Relaxed structures from a DFT study of interstitial H near the interface of amorphous Al2O3 on amorphous InGaZn4O7

They can include metastable forms and reference structures, such as a clean host or a free molecule. Learned potentials proposed many of the starting structures, and made any amorphous part.

A periodic cell (Al52Ga11HIn11O155Zn44, charge -1), relaxed in HSE06:
274
Lattice="11 0 0 0 11 0 0 0 25.5228" pbc="T T T"
Al 3.6 1.348 0.03
Zn 3.559 4.398 0.023
Zn 0.539 1.344 0.148
O 5.5 3.877 0.164
O 8.544 7.774 0.155
Al 10.673 4.6 0.324
Zn 2.236 6.964 0.332
Zn 5.072 8.631 0.349
Zn 10.502 7.923 0.375
Ga 6.629 0.504 0.485
O 6.997 9.739 0.548
In 7.557 5.841 0.651
O 3.183 8.836 0.755
Zn 8.61 2.296 1.399
O 2.989 5.618 1.418
O 5.996 7.215 1.417
O 3.95 1.856 1.691
O 10.43 1.56 1.812
O 6.859 1.361 2.094
O 7.766 3.979 2.055
O 10.861 4.487 2.109
O 0.859 7.608 2.093
In 7.742 8.465 2.086
In 5.713 3.197 2.253
Zn 4.452 6.526 2.373
O 8.635 6.593 2.542
Zn 1.356 5.714 2.562
Zn 2.358 8.899 2.592
Zn 10.717 10.904 2.783
O 9.531 9.369 2.93
Ga 3.051 0.961 3.047
O 1.676 10.681 3.047
Zn 0.331 2.8 3.14
O 4.864 4.876 3.301
Zn 10.483 7.704 3.531
In 8.936 4.829 3.624
O 3.788 7.92 3.616
O 6.951 9.585 3.618
O 4.395 0.019 3.849
Zn 6.3 0.646 3.849
O 2.174 2.45 3.791
O 5.55 2.547 4.354
O 1.956 5.463 4.439
Zn 5.293 8.931 4.435
In 3.436 3.859 4.633
Ga 8.634 10.009 4.575
O 10.209 3.397 4.677
O 10.269 0.159 4.775
Zn 5.756 5.705 4.829
O 0.909 8.374 4.872
O 9.96 6.298 5.009
Zn 2.599 7.319 5.072
Zn 1.009 10.318 5.188
O 7.668 0.419 5.348
O 7.581 5.013 5.275
O 6.338 7.359 5.551
Zn 4.251 0.448 5.741
In 0.385 4.826 5.732
O 8.919 8.618 5.745
Zn 9.421 1.534 5.937
Ga 8.115 6.859 5.895
O 4.64 4.631 6.083
O 2.397 0.207 6.213
In 6.447 3.209 6.181
O 5.11 9.734 6.192
In 10.723 7.926 6.6
O 1.802 3.579 6.676
O 3.24 7.731 6.843
Zn 6.639 10.806 6.918
O 5.367 1.451 7.018
Zn 1.524 1.653 7.048
O 8.19 2.448 7.143
Zn 5.314 8.132 7.235
O 0.557 6.15 7.416
O 0.716 9.457 7.499
Zn 2.735 9.575 7.475
O 10.703 1.463 7.602
O 8.742 6.923 7.713
Zn 4.698 5.117 7.971
O 6.27 4.046 8.182
Zn 2.327 6.775 8.23
Ga 1.983 3.826 8.535
O 5.614 6.759 8.535
O 6.782 9.662 8.464
Zn 4.247 1.169 8.591
Zn 9.716 2.854 8.559
Zn 0.044 10.829 8.669
Zn 7.01 2.377 8.813
Zn 7.328 5.631 8.837
O 2.566 2.11 8.895
O 3.838 10.288 8.918
Zn 10.272 5.708 8.979
O 3.127 5.12 9.104
In 8.345 8.52 9.145
O 8.803 4.466 9.343
O 0.415 4 9.439
O 9.514 10.129 9.715
O 2.367 7.739 9.842
O 5.703 1.405 9.934
O 8.575 2.044 10.082
Zn 5.728 10.246 10.118
O 10.467 7.123 10.273
O 1.187 10.964 10.267
O 7.56 7.09 10.41
Zn 5.55 7.27 10.405
In 2.864 9.603 10.699
Ga 8.586 0.379 10.845
In 2.16 1.685 10.997
Ga 8.443 3.675 11.126
Ga 1.112 7.254 11.065
O 4.785 8.839 11.239
O 6.621 3.898 11.348
Zn 3.493 5.106 11.251
Ga 5.421 2.474 11.399
Zn 0.436 4.383 11.42
Zn 10.802 9.965 11.433
O 7.198 10.397 11.401
O 3.719 3.181 11.468
Zn 9.001 6.96 11.743
O 3.523 0.313 11.799
O 9.625 4.926 11.85
O 1.739 5.763 12.038
O 4.973 6.145 11.955
O 1.227 8.801 12.036
O 9.821 0.439 12.181
O 0.75 2.639 12.186
O 9.445 8.662 12.649
Zn 6.489 5.286 12.795
O 8.459 2.622 12.883
Zn 4.785 7.865 12.998
O 5.645 1.642 13.133
Zn 7.797 9.61 13.066
Ga 10.193 1.982 13.165
Al 4.146 0.533 13.407
O 8.022 6.237 13.599
Zn 0.053 8.578 13.728
Zn 9.707 5.303 13.813
O 3.051 7.542 13.882
Ga 7.136 2.407 14.138
Zn 4.323 3.252 14.107
Al 2.051 6.083 14.066
O 6.395 8.345 14.121
Zn 1.563 2.653 14.199
O 2.739 4.43 14.243
O 0.274 6.653 14.223
O 3.195 1.659 14.25
O 4.285 9.993 14.317
O 10.526 3.715 14.392
O 6.209 4.064 14.357
O 0.145 1.244 14.493
O 7.244 10.675 14.635
O 1.314 9.711 14.737
Al 2.893 8.95 14.926
Al 7.632 7.322 14.972
Al 5.83 9.782 15.277
Al 0.352 10.949 15.593
O 7.832 1.896 15.779
O 9.153 7.788 15.763
Al 8.181 0.175 16.026
O 4.372 5.676 16.02
O 1.864 6.038 16.009
O 9.719 10.342 16.015
Al 10.746 3.759 16.115
Al 5.939 4.798 16.072
Al 0.193 6.742 16.063
O 4.578 3.231 16.155
Al 2.98 4.425 16.157
O 6.836 6.417 16.235
O 1.493 3.264 16.264
O 5.311 0.163 16.569
O 10.129 5.403 16.564
O 3.276 8.457 16.566
O 6.455 8.942 16.722
O 0.498 8.337 16.849
O 7.441 4.197 16.987
O 0.945 0.536 17.058
Al 4.825 1.784 17.126
Al 9.781 8.828 17.084
O 9.869 2.852 17.272
Al 3.479 6.494 17.381
Al 1.601 2.01 17.547
Al 7.959 2.556 17.54
Al 8.581 5.453 17.579
O 7.712 0.121 17.755
Al 6.384 7.48 17.803
Al 1.985 8.704 17.77
O 3.068 4.727 17.938
O 3.273 1.552 17.959
Al 6.098 10.289 17.993
O 6.143 2.383 18.2
H 9.852 7.431 18.202
O 4.971 6.595 18.43
O 7.633 6.546 18.64
O 2.391 7.226 18.586
O 9.545 9.638 18.677
O 2.214 10.042 18.849
O 1.085 2.961 18.94
O 8.757 1.978 19.141
Al 10.189 3.114 19.117
O 9.17 4.614 19.105
O 5.944 8.852 19.071
O 5.079 0.171 19.334
Al 8.95 0.221 19.269
Al 3.311 0.352 19.263
Al 2.498 4.199 19.493
Al 5.707 3.095 19.729
Al 9.97 8.344 19.806
O 3.914 3.099 20.123
O 6.404 4.677 20.091
O 1.126 5.32 20.054
Al 5.173 5.944 20.057
O 0.693 8.406 20.136
Al 8.126 5.6 20.181
O 10.676 0.348 20.294
Al 1.983 7 20.298
Al 1.103 10.154 20.405
O 9.286 6.941 20.495
O 3.559 5.575 20.629
Al 5.013 8.65 20.559
O 7.736 10.848 20.551
O 2.415 0.422 20.787
Al 6.089 0.355 20.873
O 10.512 3.087 20.964
O 3.29 8.332 20.964
O 5.885 2.077 21.164
O 5.825 7.168 21.182
Al 0.55 4.421 21.422
O 9.503 9.155 21.564
Al 10.733 1.487 21.68
O 5.269 9.992 21.652
Al 4.247 2.632 21.854
O 2.152 3.788 22.045
O 8.305 5.555 22.056
O 1.81 6.641 22.123
Al 9.01 7.349 22.162
Al 8.43 10.477 22.173
O 0.938 10.068 22.348
O 9.225 1.142 22.522
Al 3.262 5.345 22.489
Al 2.326 0.318 22.561
Al 2.952 8.071 22.725
O 3.933 1.153 22.777
O 4.686 4.079 22.833
O 1.055 1.626 22.946
O 6.821 0.317 22.986
O 10.762 4.847 22.968
O 7.605 7.935 23.006
Al 5.954 7.217 23.068
O 4.188 6.833 23.152
Al 8.933 4.602 23.341
O 10.409 7.501 23.277
Al 10.602 9.306 23.315
O 7.539 3.378 23.418
Al 5.05 10.567 23.374
Al 7.881 1.652 23.533
O 3.237 9.85 23.476
Al 0.795 6.37 23.639
Al 1.629 3.282 23.762
O 8.958 9.943 23.848
Al 6.027 4.219 24
O 2.265 5.105 24.087
O 5.731 8.874 24.077
O 6.493 5.887 24.23
O 1.917 7.874 24.201
Al 7.684 8.904 24.523
O 2.981 2.74 24.773
O 0.28 9.552 25.05
Al 2.099 9.575 24.981
O 5.03 0.416 25.074
O 0.366 3.178 25.082
O 9.058 4.757 25.125
O 8.009 1.466 25.26
O 0.333 6.166 25.416
O 2.16 0.316 25.51

A periodic cell (Al104Ga22HIn22O310Zn88, charge +1), relaxed in HSE06:
547
Lattice="11 11 0 -11 11 0 0 0 25.5228" pbc="T T T"
Zn 3.578 4.392 0.03
O 2.187 11.316 0.007
Al -7.377 12.348 0.029
Al 3.63 12.341 0.06
Zn 3.59 15.396 0.052
Zn 0.563 1.35 0.182
O -2.438 7.759 0.165
Zn 0.568 12.343 0.193
O -5.471 14.89 0.154
O 5.541 14.908 0.174
O -2.436 18.755 0.164
Al -0.303 4.593 0.323
Al -0.308 15.591 0.326
Zn 2.243 6.976 0.356
Zn -0.481 7.911 0.408
Zn -5.911 8.637 0.364
Zn 5.098 8.631 0.369
Zn 2.237 17.971 0.354
Zn -0.479 18.907 0.421
Ga -4.351 11.499 0.489
Ga 6.651 11.495 0.5
O -4.001 9.729 0.569
O 7.005 9.725 0.567
In -3.425 5.823 0.662
In -3.415 16.821 0.653
O -7.8 8.84 0.764
O 3.207 8.836 0.766
O 3.006 5.614 1.416
O -4.985 7.203 1.413
O 6.026 7.194 1.413
Zn -2.372 13.298 1.409
Zn 8.626 13.294 1.413
O 3.001 16.618 1.425
O -7.036 12.866 1.684
O 3.977 12.862 1.71
O -0.558 1.558 1.821
O -0.56 12.558 1.832
O -3.218 3.978 2.061
O -0.121 4.484 2.106
O 0.874 7.608 2.081
In -3.25 8.452 2.105
In 7.752 8.45 2.107
O -4.12 12.365 2.094
O 6.88 12.359 2.104
O -3.22 14.989 2.054
O -0.13 15.488 2.111
O 0.872 18.599 2.079
In -5.271 14.196 2.255
In 5.734 14.198 2.273
Zn 4.47 6.524 2.371
Zn 4.47 17.524 2.377
O -2.34 6.588 2.545
Zn 1.371 5.706 2.56
Zn -8.634 8.896 2.609
Zn 2.371 8.906 2.61
Zn 1.368 16.703 2.572
O -2.31 17.598 2.555
Zn -0.276 10.903 2.81
Zn 10.723 10.9 2.794
O -1.461 20.363 2.944
O -1.462 9.363 2.951
O -9.313 10.687 3.033
Ga -7.937 11.962 3.038
Zn 0.343 2.802 3.146
O 1.688 10.688 3.054
Ga 3.064 11.964 3.062
Zn 0.342 13.807 3.156
O -6.112 15.876 3.299
O 4.88 15.878 3.313
Zn -0.501 7.698 3.526
Zn -0.514 18.687 3.516
In -2.058 4.828 3.634
O -7.203 7.91 3.62
O 3.805 7.915 3.613
O -4.041 9.569 3.64
O 6.963 9.574 3.637
In -2.051 15.829 3.637
O 2.188 2.452 3.786
O -6.582 11.01 3.817
Zn -4.67 11.633 3.836
O 2.187 13.454 3.8
O 4.413 11.015 3.852
Zn 6.321 11.642 3.853
O 1.965 5.468 4.434
Zn -5.722 8.948 4.439
Zn 5.286 8.952 4.441
O -5.454 13.532 4.358
O 5.558 13.54 4.368
O 1.954 16.463 4.451
In 3.448 3.868 4.615
Ga -2.354 9.994 4.599
Ga 8.649 10 4.594
In 3.441 14.87 4.634
O -0.785 3.4 4.68
O -0.777 14.413 4.688
Zn -5.24 5.723 4.844
O -0.724 11.152 4.797
O 10.28 11.156 4.782
Zn -5.233 16.722 4.83
O 0.938 19.376 4.833
O 0.934 8.382 4.854
O -1.031 6.309 5.014
O -1.035 17.314 5.043
Zn 2.619 7.315 5.072
Zn 2.619 18.303 5.082
Zn -9.969 10.325 5.181
Zn 1.027 10.329 5.211
O -3.415 5.019 5.282
O -3.413 16.017 5.278
O -3.333 11.404 5.36
O 7.678 11.416 5.356
O -4.647 7.373 5.572
O 6.356 7.368 5.566
In 0.391 4.84 5.726
Zn -6.71 11.519 5.687
Zn 4.273 11.487 5.733
O -2.069 8.62 5.795
In 0.384 15.844 5.759
O -2.07 19.629 5.796
Ga -2.87 6.855 5.91
Zn -1.578 12.528 5.947
Zn 9.418 12.548 5.92
Ga -2.87 17.861 5.925
O 4.644 4.641 6.072
O 4.642 15.639 6.09
O -5.969 9.738 6.204
O 5.075 9.739 6.209
O 2.419 11.246 6.216
O -8.566 11.256 6.166
In -4.543 14.224 6.171
In 6.449 14.222 6.188
In -0.24 7.939 6.583
In -0.237 18.947 6.565
O 1.805 3.599 6.67
O 1.805 14.606 6.695
O 3.249 7.724 6.848
Zn -4.384 10.782 6.902
Zn 6.639 10.792 6.907
O 3.25 18.696 6.863
Zn 1.527 1.678 6.995
O -5.606 12.453 7.017
O 5.387 12.454 7.037
Zn 1.523 12.68 7.046
O -2.804 13.464 7.136
O 8.194 13.456 7.149
Zn -5.646 8.125 7.241
Zn 5.337 8.117 7.225
O 0.558 6.161 7.42
Zn -8.147 9.602 7.353
Zn 2.798 9.594 7.438
O 0.793 20.476 7.431
O 0.758 9.473 7.475
O 0.535 17.188 7.458
O -0.286 1.481 7.578
O -0.292 12.477 7.61
O -2.272 6.877 7.733
O -2.293 17.896 7.758
Zn 4.676 5.11 7.96
Zn 4.675 16.123 7.976
Zn 2.323 6.795 8.238
O -4.756 15.031 8.181
O 6.245 15.036 8.199
Zn 2.304 17.826 8.275
O -4.231 9.604 8.425
O 6.786 9.633 8.44
Zn -1.289 2.857 8.543
Ga 1.964 3.837 8.522
O 5.593 6.746 8.542
Zn -1.302 13.874 8.543
Ga 1.971 14.862 8.546
O -5.399 6.747 8.553
Zn 0.048 10.827 8.643
Zn -6.762 12.184 8.556
Zn 4.239 12.202 8.589
Zn 0.058 21.822 8.566
Zn -3.689 5.614 8.832
Zn -4.012 13.36 8.793
Zn 6.999 13.361 8.801
Zn -3.709 16.619 8.835
O -7.13 10.288 8.886
O 3.839 10.314 8.936
O -8.427 13.13 8.888
O 2.566 13.148 8.919
Zn -0.755 5.713 8.958
Zn -0.792 16.758 8.999
O 3.112 5.12 9.113
In -2.653 8.49 9.13
O 3.11 16.158 9.139
In 8.329 8.498 9.177
O 0.398 4.003 9.431
O -2.211 4.45 9.356
O 0.388 15.046 9.419
O -2.229 15.467 9.357
O -1.489 10.11 9.687
O 9.559 10.116 9.679
O 2.356 7.727 9.869
O -5.322 12.375 9.922
O 5.7 12.399 9.945
O 2.215 18.781 9.905
Zn 5.67 10.216 10.045
Zn -5.272 10.222 10.067
O -2.443 13.025 10.061
O 8.59 13.02 10.089
O -9.765 10.984 10.179
O -0.555 7.114 10.278
O 1.175 10.961 10.258
O -3.45 7.081 10.418
Zn -5.441 7.252 10.418
Zn 5.5 7.269 10.4
O -0.685 18.146 10.393
O -3.499 18.102 10.457
In -8.113 9.606 10.621
In 2.837 9.606 10.699
Ga 8.568 11.335 10.77
Ga -2.43 11.356 10.806
In -8.826 12.709 10.971
In 2.147 12.684 10.992
Ga -2.572 3.666 11.115
Ga 1.085 7.245 11.071
Ga -2.58 14.642 11.11
Ga 0.986 18.276 11.138
Zn 3.445 5.092 11.207
O -6.241 8.824 11.223
O 4.747 8.839 11.244
Zn 3.466 16.114 11.247
O 7.208 10.29 11.272
O -4.406 14.839 11.332
Zn -0.079 21.135 11.312
Zn 0.388 4.363 11.406
Zn -0.214 9.959 11.398
O -3.82 10.377 11.364
Ga -5.601 13.425 11.391
Ga 5.407 13.467 11.403
O 6.616 14.881 11.373
Zn 0.428 15.376 11.377
O -7.296 14.164 11.504
O 3.711 14.188 11.52
Zn -2.018 6.952 11.745
O -7.557 11.27 11.812
O 3.474 11.309 11.832
O -1.377 15.861 11.842
Zn -2.142 17.895 11.834
O -1.41 4.916 11.866
O 4.91 6.121 11.935
O -6.051 6.14 11.97
O 1.19 8.797 12.048
O 0.663 2.573 12.123
O 1.688 5.742 12.052
O 1.688 16.783 12.062
O 0.968 19.806 12.136
O 9.701 11.27 12.227
O -1.211 11.412 12.158
O 0.731 13.645 12.168
O -1.601 8.649 12.664
Zn -4.52 5.289 12.791
Zn -4.612 16.208 12.754
O -2.538 2.581 12.89
O -2.556 13.591 12.895
Zn 4.713 7.829 12.978
Zn -6.263 7.86 12.989
Zn -3.243 9.612 13.04
Zn 7.62 9.697 13.012
Ga -0.845 1.877 13.104
O -5.404 12.584 13.127
O 5.636 12.608 13.13
Ga -0.816 12.947 13.129
Al -6.926 11.513 13.412
Al 4.104 11.54 13.432
O -2.027 19.343 13.389
O -2.999 6.238 13.627
O -3.042 17.037 13.562
Zn 0.014 8.572 13.7
Zn -1.328 5.279 13.816
Zn -1.311 16.187 13.774
Zn -0.127 19.576 13.764
O 2.996 7.529 13.884
O 2.992 18.553 13.866
Al 2.002 6.064 14.039
Al 2.008 17.08 14.03
O -4.649 8.36 14.105
O 6.284 8.356 14.087
Ga -3.905 13.359 14.113
Ga 7.114 13.392 14.129
Zn -6.74 14.218 14.068
Zn 4.306 14.272 14.066
Zn 1.494 2.695 14.174
O 2.708 4.426 14.242
O -7.89 12.649 14.229
Zn 1.554 13.684 14.165
O 2.717 15.44 14.236
O 0.23 6.666 14.254
O 3.192 12.686 14.291
O -4.86 14.997 14.319
O 6.193 15.047 14.341
O 0.216 17.636 14.268
O 0.123 1.211 14.448
O -0.424 3.745 14.41
O -6.791 9.988 14.356
O 4.194 10.004 14.365
O 0.217 12.201 14.395
O -0.482 14.659 14.442
O -3.786 10.688 14.626
O 7.153 10.678 14.638
Al -3.268 18.429 14.675
Al 2.843 8.914 14.949
O 1.223 9.606 14.861
O 1.2 20.606 14.87
Al -3.43 7.332 14.975
Al -8.17 8.921 14.954
Al -5.21 9.789 15.258
Al 5.752 9.757 15.273
Al -10.681 10.966 15.588
Al 0.366 10.991 15.569
O -1.966 7.848 15.849
O -3.189 12.927 15.79
O 7.827 12.879 15.78
O 9.661 10.302 15.945
O 4.362 5.692 16.005
O 1.843 6.02 16.012
O -1.293 10.446 15.989
Al -2.878 11.214 16.019
Al 8.106 11.161 16.007
Al -5.093 15.801 15.983
O 4.355 16.687 16.01
O 1.87 17.022 16.012
O -4.131 17.422 16.009
Al -0.232 3.798 16.129
Al 0.207 6.721 16.076
O -6.454 14.233 16.138
Al 2.979 15.431 16.148
Al 5.905 15.781 16.054
Al 0.237 17.672 16.089
O -2.005 18.595 16.089
Al 2.977 4.421 16.151
O -4.193 6.389 16.227
O 4.591 14.25 16.16
Al -0.252 14.75 16.158
O 1.492 3.253 16.276
O 1.495 14.265 16.273
O -0.89 5.44 16.602
O -7.83 8.413 16.597
O 3.184 8.411 16.594
O -5.67 11.185 16.56
O 5.319 11.176 16.583
O -0.874 16.393 16.597
O -4.645 8.919 16.701
O 6.356 8.934 16.723
O -3.531 15.286 16.921
Al -2.636 16.863 16.938
O -3.593 4.169 16.968
Al -1.277 8.975 16.981
Al -1.276 19.904 17.027
O 0.328 8.201 17.087
O -10.168 11.545 17.086
O 0.93 11.546 17.056
Al -6.168 12.801 17.116
Al 4.848 12.801 17.119
O 0.334 19.165 17.092
O -1.146 2.899 17.26
O -1.122 13.848 17.323
Al 3.488 6.498 17.382
Al 3.494 17.489 17.394
Al 1.593 1.991 17.542
Al -2.453 5.384 17.545
Al 1.648 13 17.526
Al 7.975 13.552 17.525
Al -3.015 13.662 17.503
Al -4.596 7.468 17.787
Al 6.385 7.535 17.823
Al 1.926 8.663 17.838
O -3.275 11.021 17.752
O 7.737 11.024 17.751
Al 1.924 19.646 17.847
O 3.077 4.737 17.931
O -7.732 12.525 17.931
O 3.068 15.722 17.936
Al -4.926 10.259 17.98
Al 6.075 10.284 18.001
O 3.304 12.543 17.953
O -4.822 13.425 18.154
O 6.18 13.353 18.206
O -5.994 6.571 18.43
O 5.026 6.575 18.409
O -3.217 17.593 18.46
O -3.234 6.611 18.565
O 2.425 7.207 18.629
O 2.402 18.179 18.631
O -1.533 9.448 18.673
O -1.516 20.453 18.685
O -8.78 10.036 18.842
O 2.231 10.05 18.84
O 1.094 2.95 18.934
O 1.13 13.916 18.941
Al -0.804 3.095 19.111
O -1.837 4.594 19.101
O -5.044 8.835 19.073
O 5.984 8.844 19.097
O 8.792 12.917 19.096
O -2.28 12.965 19.131
Al -2.097 11.17 19.24
Al -7.668 11.346 19.248
Al -0.736 13.931 19.165
O -5.902 11.177 19.316
Al 8.941 11.162 19.252
Al 3.338 11.358 19.264
O 5.095 11.151 19.356
O -1.5 15.642 19.356
H -0.718 16.227 19.372
Al 2.513 4.192 19.48
Al 2.528 15.18 19.495
Al -5.242 14.109 19.701
Al 5.756 14.104 19.724
O -4.504 15.713 19.996
O -4.552 4.705 20.05
O 1.144 5.302 20.07
Al -5.82 5.936 20.067
Al 5.192 5.934 20.051
Al -1 8.528 20.063
O -7.037 14.123 20.089
O 3.96 14.11 20.109
O 1.101 16.271 20.086
Al -2.842 16.67 20.072
Al -0.993 19.556 20.087
Al -2.825 5.646 20.15
O 0.731 8.432 20.151
O -0.343 11.27 20.219
O 0.729 19.412 20.154
Al 2.029 6.968 20.332
O 10.677 11.253 20.27
Al 2.039 17.956 20.344
Al -9.809 10.149 20.431
Al 1.169 10.171 20.394
O -1.742 18.067 20.414
O -1.673 7.018 20.458
O 3.583 5.581 20.627
Al -5.96 8.644 20.57
Al 5.045 8.647 20.585
O -3.253 10.812 20.564
O 7.764 10.815 20.569
O 3.554 16.575 20.624
O -8.548 11.425 20.785
O 2.432 11.441 20.789
O -0.467 3.037 20.946
Al -4.897 11.36 20.868
Al 6.117 11.357 20.897
O -7.689 8.332 20.975
O 3.32 8.339 20.981
O -0.384 13.916 20.987
O -5.079 13.09 21.131
O 5.867 7.149 21.168
O -5.152 7.157 21.181
O 5.925 13.086 21.155
Al 0.578 4.367 21.42
Al 0.592 15.291 21.452
O -1.482 9.2 21.647
O -5.707 9.993 21.65
Al -0.25 1.436 21.67
O 5.308 9.983 21.672
Al -0.203 12.327 21.734
O -1.468 20.207 21.665
Al -6.73 13.64 21.831
Al 4.274 13.643 21.851
O 2.198 3.765 22.031
O -2.621 5.561 22.018
O -2.613 16.563 21.983
O 1.847 6.643 22.132
O 2.22 14.748 22.054
O 1.845 17.63 22.136
Al -1.968 7.307 22.183
Al -2.61 10.479 22.232
Al 8.414 10.5 22.24
Al -1.984 18.298 22.17
O 0.882 10.174 22.335
O -10.042 10.078 22.358
Al 3.293 5.332 22.497
O -1.749 12.098 22.542
O 9.244 12.137 22.532
Al 3.292 16.335 22.515
Al -8.643 11.327 22.577
Al 2.366 11.332 22.582
Al -8.017 8.069 22.746
Al 2.994 8.057 22.747
O 3.982 12.147 22.756
O -7.029 12.155 22.752
O -6.273 15.085 22.804
O 4.727 15.091 22.821
O 1.077 1.624 22.924
O -0.207 4.828 22.953
O -3.368 7.943 22.994
O 7.632 7.944 22.997
O -4.167 11.336 22.981
O 6.841 11.337 22.985
O 1.108 12.62 22.995
O -0.213 15.805 22.951
Al -5.02 7.218 23.074
Al 5.987 7.211 23.074
O -6.783 6.827 23.154
O 4.228 6.821 23.15
O -0.563 18.485 23.24
Al -2.038 4.599 23.336
O -0.554 7.507 23.259
Al -2.048 15.601 23.317
Al -0.398 9.325 23.363
Al -5.931 10.568 23.378
Al 5.07 10.568 23.388
O -3.432 14.382 23.379
O 7.566 14.393 23.399
Al -0.382 20.305 23.362
O -7.737 9.851 23.477
O 3.236 9.857 23.468
Al -3.089 12.662 23.539
Al 7.904 12.674 23.547
Al 0.826 6.363 23.642
Al 0.818 17.352 23.639
Al 1.658 3.272 23.761
Al 1.68 14.262 23.797
O -2.05 9.942 23.898
O 8.964 9.949 23.899
Al -4.947 15.215 23.991
Al 6.054 15.228 24.005
O 2.289 5.093 24.075
O -5.244 8.869 24.08
O 5.751 8.865 24.083
O 2.288 16.087 24.088
O -4.453 5.889 24.207
O 1.947 7.874 24.206
O -4.441 16.874 24.193
O 1.939 18.869 24.206
Al 7.702 8.887 24.549
Al -3.308 8.882 24.551
O -7.975 13.737 24.75
O 3.053 13.736 24.776
Al -8.88 9.572 24.993
Al 2.122 9.576 25.002
O 0.401 3.173 25.083
O -1.916 4.753 25.117
O 0.303 9.545 25.062
O -5.949 11.414 25.071
O 5.051 11.406 25.083
O 0.42 14.173 25.112
O -1.918 15.744 25.104
O 0.3 20.531 25.069
O -2.984 12.48 25.262
O 8.014 12.477 25.267
O 0.353 6.16 25.408
O 0.345 17.157 25.403
O -8.824 11.323 25.487
